Relaxed structures: P-1 HfZrO4(001) [baddeleyite (001)] on F-43m BN(100)

1 cell of HfZrO4(001) on 4 of BN(100), with [010] along [01-1]; the film is strained by −0.2% and −1.7% in the plane and +0.9% along its normal. The learned potential PET-MAD placed the film on the substrate, for up to three pairs of terminations. DFT then relaxed up to 6 Å on each side of the interface, with the rest of the substrate held and the rest of the film rigid, and the same atoms of each slab alone.

The strained slab of P-1 HfZrO4(001) [baddeleyite (001)] alone (8 Hf, 32 O and 8 Zr atoms), relaxed in r2SCAN+rVV10:
48
Lattice="0 5.1061 0 -5.1061 0 0 0 0 34.56" pbc="T T F"
O -2.934 4.195 6.975
O -0.121 1.673 7.288
Zr -1.689 2.908 7.859
Hf -4.068 0.297 8.155
O -0.472 4.199 8.668
O -2.492 1.404 9.051
O -2.879 3.929 9.56
O -4.846 1.096 10.061
Hf -1.403 5.06 10.474
Zr -3.653 2.509 10.867
O -0.186 3.668 11.261
O -2.056 1.425 11.822
O -2.535 4.056 12.147
O -4.378 1.837 12.8
Zr -0.979 2.938 13.111
Hf -3.19 0.378 13.544
O -4.893 4.401 13.859
O -1.628 1.473 14.528
O -2.124 3.985 14.759
O -3.965 1.057 15.427
Hf -0.562 5.08 15.742
Zr -2.772 2.52 16.175
O -4.48 3.621 16.486
O -1.191 1.412 17.165
O -1.7 4.057 17.396
O -3.517 1.848 18.074
Zr -0.119 2.949 18.385
Hf -2.329 0.389 18.818
O -4.032 4.412 19.133
O -0.767 1.484 19.801
O -1.264 3.996 20.033
O -3.105 1.068 20.701
Hf -4.808 5.091 21.016
Zr -1.912 2.531 21.449
O -3.62 3.632 21.76
O -0.358 1.414 22.411
O -0.831 4.044 22.739
O -2.709 1.795 23.292
Zr -4.344 2.96 23.698
Hf -1.488 0.409 24.085
O -3.142 4.36 24.515
O -0.005 1.53 24.997
O -0.393 4.058 25.512
O -2.417 1.269 25.888
Hf -3.931 0.066 26.409
Zr -1.209 2.567 26.698
O -2.753 3.807 27.292
O -5.066 1.283 27.588

The interface (32 B, 8 Hf, 32 N, 32 O and 8 Zr atoms), relaxed in r2SCAN+rVV10:
112
Lattice="0 5.1061 0 -5.1061 0 0 0 0 50.4" pbc="T T F"
N -2.555 1.281 7.477
N -0.002 3.834 7.477
B -3.549 1.277 8.43
B -1.563 1.278 8.43
B -4.116 3.831 8.43
B -0.996 3.83 8.43
N -3.83 0 9.256
N -1.278 0 9.256
N -3.831 2.553 9.256
N -1.277 2.553 9.256
B 0 0.021 10.179
B 0 2.533 10.18
B -2.553 2.574 10.179
B -2.553 5.086 10.18
N -2.554 1.277 11.06
N -0.001 1.276 11.07
N -2.554 3.829 11.07
N -0.001 3.83 11.06
B -3.83 1.276 11.97
B -1.276 1.276 11.97
B -3.83 3.83 11.97
B -1.276 3.83 11.97
N -3.83 0 12.872
N -1.276 0 12.872
N -3.83 2.553 12.872
N -1.276 2.553 12.872
B -2.553 0 13.775
B 0 0 13.775
B -2.553 2.553 13.775
B 0 2.553 13.775
N -2.553 1.276 14.678
N 0 1.276 14.678
N -2.553 3.83 14.678
N 0 3.83 14.678
B -3.83 1.276 15.58
B -1.276 1.276 15.58
B -3.83 3.83 15.58
B -1.276 3.83 15.58
N -3.83 0 16.483
N -1.276 0 16.483
N -3.83 2.553 16.483
N -1.276 2.553 16.483
B -2.553 0 17.386
B 0 0 17.386
B -2.553 2.553 17.386
B 0 2.553 17.386
N -2.554 1.285 18.285
N -0.003 1.289 18.275
N -5.105 3.822 18.286
N -2.551 3.813 18.3
B -3.835 1.3 19.173
B -1.278 1.298 19.178
B -3.841 3.816 19.199
B -1.26 3.805 19.203
N -3.836 0.013 20.04
N -3.851 2.54 20.138
N -1.257 2.534 20.138
N -1.268 5.101 20.057
B -0.002 0.162 20.817
B -2.539 0.029 20.986
B -2.561 2.618 21.029
B -5.085 2.367 21.149
O -2.53 1.319 21.833
N -2.619 3.925 21.793
N -5.062 0.925 21.974
O -0.107 3.2 22.334
Hf -3.844 4.335 23.312
Zr -1.217 1.627 23.542
O -2.603 3.048 24.209
O -0.223 0.139 24.611
O -2.764 0.474 24.765
O -0.25 2.6 25.225
Zr -1.646 4.065 25.798
Hf -4.164 1.234 26.209
O -2.951 2.793 26.696
O -0.147 4.757 27.2
O -2.674 0.116 27.422
O -4.867 1.979 28.116
Hf -3.784 3.683 28.432
Zr -1.224 0.787 28.864
O -2.324 2.494 29.176
O -0.116 4.312 29.854
O -2.76 4.82 30.085
O -0.551 1.532 30.763
Zr -1.652 3.239 31.074
Hf -4.199 0.343 31.507
O -3.115 2.047 31.822
O -0.188 3.888 32.49
O -2.699 4.384 32.722
O -4.878 1.119 33.39
Hf -3.795 2.822 33.705
Zr -1.235 5.032 34.138
O -2.335 1.634 34.449
O -0.127 3.451 35.127
O -2.771 3.96 35.358
O -0.562 0.671 36.036
Zr -1.663 2.379 36.348
Hf -4.21 4.589 36.781
O -3.126 1.186 37.096
O -0.217 3.054 37.735
O -2.734 3.516 38.064
O -4.96 0.313 38.608
Hf -3.807 1.941 39.017
Zr -1.247 4.205 39.406
O -2.429 0.738 39.848
O -0.107 2.721 40.317
O -2.72 3.076 40.845
O -0.379 0.026 41.215
Zr -1.61 1.508 41.783
Hf -4.204 3.896 41.995
O -2.967 0.293 42.639
O -0.355 2.66 42.919

The strained slab of P-1 HfZrO4(001) [baddeleyite (001)] alone (8 Hf, 32 O and 8 Zr atoms), relaxed in r2SCAN+rVV10:
48
Lattice="0 5.1061 0 -5.1061 0 0 0 0 34.56" pbc="T T F"
O -2.589 0.482 6.966
O -5.072 2.834 7.271
Hf -3.836 4.358 7.894
Zr -1.335 1.63 8.104
O -2.562 3.118 8.665
O -0.234 0.048 9.041
O -2.85 0.415 9.56
O -0.529 2.387 10.052
Zr -1.692 4.043 10.475
Hf -4.24 1.2 10.874
O -3.093 2.828 11.27
O -0.205 4.722 11.823
O -2.721 0.082 12.146
O -4.918 1.948 12.79
Hf -3.835 3.652 13.105
Zr -1.275 0.756 13.538
O -2.376 2.464 13.849
O -0.167 4.281 14.527
O -2.812 4.79 14.759
O -0.603 1.501 15.436
Zr -1.704 3.208 15.748
Hf -4.25 0.313 16.181
O -3.167 2.016 16.496
O -0.239 3.857 17.164
O -2.75 4.353 17.395
O -4.929 1.088 18.063
Hf -3.846 2.792 18.379
Zr -1.286 5.002 18.812
O -2.387 1.603 19.123
O -0.178 3.421 19.801
O -2.823 3.929 20.032
O -0.614 0.64 20.71
Zr -1.715 2.348 21.021
Hf -4.261 4.558 21.454
O -3.178 1.156 21.769
O -0.268 3.024 22.408
O -2.786 3.485 22.737
O -5.011 0.283 23.281
Hf -3.859 1.911 23.691
Zr -1.299 4.175 24.08
O -2.48 0.707 24.521
O -0.158 2.69 24.991
O -2.772 3.046 25.518
O -0.43 5.102 25.889
Zr -1.662 1.478 26.457
Hf -4.255 3.866 26.669
O -3.018 0.263 27.313
O -0.406 2.629 27.593

The interface (32 B, 8 Hf, 32 N, 32 O and 8 Zr atoms), relaxed in r2SCAN+rVV10:
112
Lattice="0 5.1061 0 -5.1061 0 0 0 0 50.4" pbc="T T F"
B -0.003 0.002 7.655
B -2.556 2.555 7.655
N -2.554 1.286 8.036
N -0.001 1.27 8.039
N -2.554 3.823 8.039
N -0.001 3.839 8.036
B -3.83 1.277 8.943
B -1.276 1.277 8.943
B -3.829 3.831 8.943
B -1.277 3.83 8.943
N -3.817 0 9.851
N -1.289 0 9.85
N -3.842 2.553 9.85
N -1.264 2.553 9.851
B -2.552 0.001 10.758
B 0 0 10.757
B -5.105 2.554 10.758
B -2.553 2.553 10.757
N -2.553 1.276 11.647
N 0 1.276 11.647
N -2.553 3.83 11.647
N 0 3.83 11.647
B -3.83 1.276 12.55
B -1.276 1.276 12.55
B -3.83 3.83 12.55
B -1.276 3.83 12.55
N -3.83 0 13.452
N -1.276 0 13.452
N -3.83 2.553 13.452
N -1.276 2.553 13.452
B -2.553 0 14.355
B 0 0 14.355
B -2.553 2.553 14.355
B 0 2.553 14.355
N -2.553 1.276 15.258
N 0 1.276 15.258
N -2.553 3.83 15.258
N 0 3.83 15.258
B -3.83 1.276 16.16
B -1.276 1.276 16.16
B -3.83 3.83 16.16
B -1.276 3.83 16.16
N -3.83 0 17.063
N -1.276 0 17.063
N -3.83 2.553 17.063
N -1.276 2.553 17.063
B -5.105 0.002 17.963
B -5.104 2.549 17.968
B -2.552 2.555 17.965
B -2.557 5.105 17.962
N -5.104 1.261 18.875
N -2.554 1.277 18.876
N -5.105 3.847 18.857
N -2.559 3.833 18.858
B -3.809 1.277 19.792
B -1.291 1.262 19.788
B -3.837 3.796 19.767
B -1.272 3.823 19.751
N -1.293 2.605 20.635
N -3.752 0.006 20.716
N -3.876 2.568 20.663
N -1.245 5.097 20.714
B -0.039 2.385 21.21
B -2.481 4.858 21.332
O -0.231 1.736 22.41
O -2.601 4.277 22.603
Zr -4.636 5.033 22.778
Hf -1.901 2.478 23.323
O -3.396 1.262 23.752
O -0.253 3.647 24.183
O -0.784 1.059 24.626
O -2.651 3.267 25.123
Hf -4.33 2.108 25.527
Zr -1.439 4.692 25.936
O -3.104 0.722 26.325
O -4.96 3.578 26.9
O -0.342 1.105 27.201
O -2.173 4.002 27.861
Zr -3.881 5.103 28.172
Hf -0.985 2.542 28.605
O -2.688 1.459 28.92
O -4.529 3.638 29.588
O -5.026 1.043 29.82
O -1.76 3.222 30.488
Hf -3.464 2.139 30.803
Zr -0.568 4.685 31.236
O -2.276 0.679 31.547
O -4.093 3.577 32.225
O -4.602 1.115 32.456
O -1.313 4.013 33.134
Zr -3.02 0.007 33.446
Hf -0.125 2.554 33.879
O -1.828 1.47 34.194
O -3.669 3.649 34.862
O -4.165 1.054 35.093
O -0.9 3.233 35.761
Hf -2.603 2.15 36.076
Zr -4.814 4.696 36.509
O -1.415 0.69 36.821
O -3.26 3.579 37.471
O -3.732 1.103 37.799
O -0.505 3.96 38.353
Zr -2.139 0.018 38.758
Hf -4.389 2.573 39.145
O -0.938 1.419 39.575
O -2.906 3.695 40.058
O -3.295 1.117 40.573
O -0.213 3.434 40.949
Hf -1.726 2.23 41.47
Zr -4.111 4.731 41.758
O -0.548 0.865 42.352
O -2.861 3.448 42.649
